Relaxed structures: K0.5Ag0.5SbO3/La0.5Bi0.5Ga0.75Sc0.25O3 on SrTiO3(001)

Each layer is strained to the substrate's lattice, and an alloy is one ordered cell. In a superlattice, the layers' middles were held while the interfaces relaxed.

Bulk La0.5Bi0.5Ga0.75Sc0.25O3, strained in its (001) plane, started from a⁻a⁻c⁻ tilts (La0.5Bi0.5Ga0.75Sc0.25O3), relaxed in r2SCAN:
{"group": "P-1", "cell": {"a": 5.524, "b": 5.524, "c": 7.916, "alpha": 90.34, "beta": 90.54, "gamma": 90.0}, "sites": [["Bi", "2i", 0.473, 0.9776, 0.7608], ["Ga", "1a", 0, 0, 0], ["Ga", "1b", 0, 0, 0.5], ["Ga", "1e", 0.5, 0.5, 0], ["La", "2i", 0.0003, 0.502, 0.2529], ["O", "2i", 0.0586, 0.96, 0.7538], ["O", "2i", 0.1869, 0.2992, 0.5012], ["O", "2i", 0.1992, 0.7009, 0.0331], ["O", "2i", 0.289, 0.8041, 0.4617], ["O", "2i", 0.3034, 0.1959, 0.9987], ["O", "2i", 0.4617, 0.5548, 0.759], ["Sc", "1h", 0.5, 0.5, 0.5]]}

A superlattice of the two layers (6 Ag, 6 Bi, 10 Ga, 5 K, 7 La, 72 O, 11 Sb and 3 Sc atoms), relaxed in r2SCAN:
120
Lattice="5.524 0 0 0 5.524 0 -0.053 -0.1494 47.4878" pbc="T T T"
Sb 0.031 0.01 0.088
Ga 2.774 2.758 0.127
O 4.443 3.892 0.193
K 2.828 5.468 1.931
O 0.193 0.286 2.016
O 2.463 2.636 2.005
Ag 0.058 2.755 1.991
O 4.334 3.975 3.639
O 3.963 1.195 3.943
Sb 2.759 2.765 3.944
Sb 0.006 0.007 3.996
O 1.573 4.347 3.977
O 1.196 1.568 4.317
K 2.728 0.044 5.943
Ag 5.485 2.793 5.945
O 3.057 2.916 5.94
O 5.36 5.235 5.96
O 1.208 1.554 7.598
Sb 0 0 7.922
O 3.967 1.205 7.922
Sb 2.762 2.762 7.922
O 1.557 4.319 7.922
O 4.316 3.97 8.246
O 0.155 0.289 9.902
O 2.474 2.607 9.902
Ag 0.03 2.732 9.902
K 2.8 5.486 9.902
O 4.316 3.97 11.559
Sb 0 0 11.883
O 3.967 1.205 11.883
Sb 2.762 2.762 11.883
O 1.557 4.319 11.883
O 1.208 1.554 12.207
K 2.724 0.038 13.863
Ag 5.494 2.792 13.863
O 3.05 2.917 13.863
O 5.369 5.235 13.863
O 1.207 1.546 15.522
Sb -0.006 -0.007 15.835
Sb 2.758 2.759 15.834
O 1.546 4.309 15.84
O 3.967 1.208 15.861
O 4.303 3.973 16.164
K 2.789 -0.054 17.808
O 0.167 0.283 17.827
O 2.439 2.608 17.827
Ag 0.037 2.701 17.792
O 4.365 3.905 19.388
Sb -0.012 -0.032 19.793
O 3.889 1.105 19.833
Sb 2.783 2.753 19.791
O 1.64 4.378 19.92
O 1.248 1.496 20.201
O 3.072 2.908 21.719
O 5.242 5.264 21.717
La 2.717 0.077 22.009
Ag 5.488 2.784 21.992
O 1.22 1.508 23.486
O 1.584 4.354 23.675
Ga -0.005 -0.066 23.768
Ga 2.745 2.764 23.753
O 3.929 1.175 23.904
O 4.222 4.034 24.103
Bi 0.089 2.481 25.635
O 0.312 0.222 25.732
O 2.342 2.692 25.689
La 2.816 5.363 25.739
O 4.457 3.876 27.387
O 3.867 1.014 27.529
Ga -0.025 -0.026 27.73
Sc 2.776 2.737 27.722
O 1.62 4.445 27.934
O 1.051 1.591 28.042
La 2.682 0.14 29.71
Bi -0.024 2.964 29.713
O 5.112 5.301 29.73
O 3.201 2.676 29.77
O 1.131 1.547 31.323
O 1.581 4.305 31.373
Ga -0.02 -0.057 31.671
Ga 2.742 2.705 31.671
O 3.903 1.104 31.968
O 4.353 3.862 32.018
O 0.389 0.107 33.616
Bi -0.029 2.446 33.603
O 2.276 2.744 33.578
La 2.796 5.275 33.626
O 4.406 3.854 35.269
O 3.889 0.997 35.357
Ga -0.029 -0.08 35.625
Sc 2.733 2.682 35.625
O 1.578 4.366 35.893
O 1.061 1.509 35.981
La 2.671 0.088 37.623
Bi -0.028 2.918 37.647
O 5.078 5.256 37.634
O 3.191 2.619 37.672
O 1.099 1.515 39.246
O 1.573 4.269 39.303
Ga 5.477 -0.103 39.563
Ga 2.738 2.657 39.571
O 3.876 1.049 39.857
O 4.34 3.813 39.926
O 0.335 0.07 41.502
Bi -0.005 2.396 41.495
O 2.284 2.664 41.474
La 2.787 5.223 41.536
O 4.412 3.773 43.23
O 3.865 0.91 43.364
Sc 2.683 2.617 43.533
Ga -0.017 5.373 43.474
O 1.603 4.337 43.655
O 1.048 1.433 43.843
La 2.653 -0.029 45.46
O 5.206 5.11 45.542
O 3.052 2.73 45.585
Bi 5.301 2.801 45.599
O 1.238 1.32 47.097
O 1.523 4.161 47.269
O 3.966 1.048 47.379
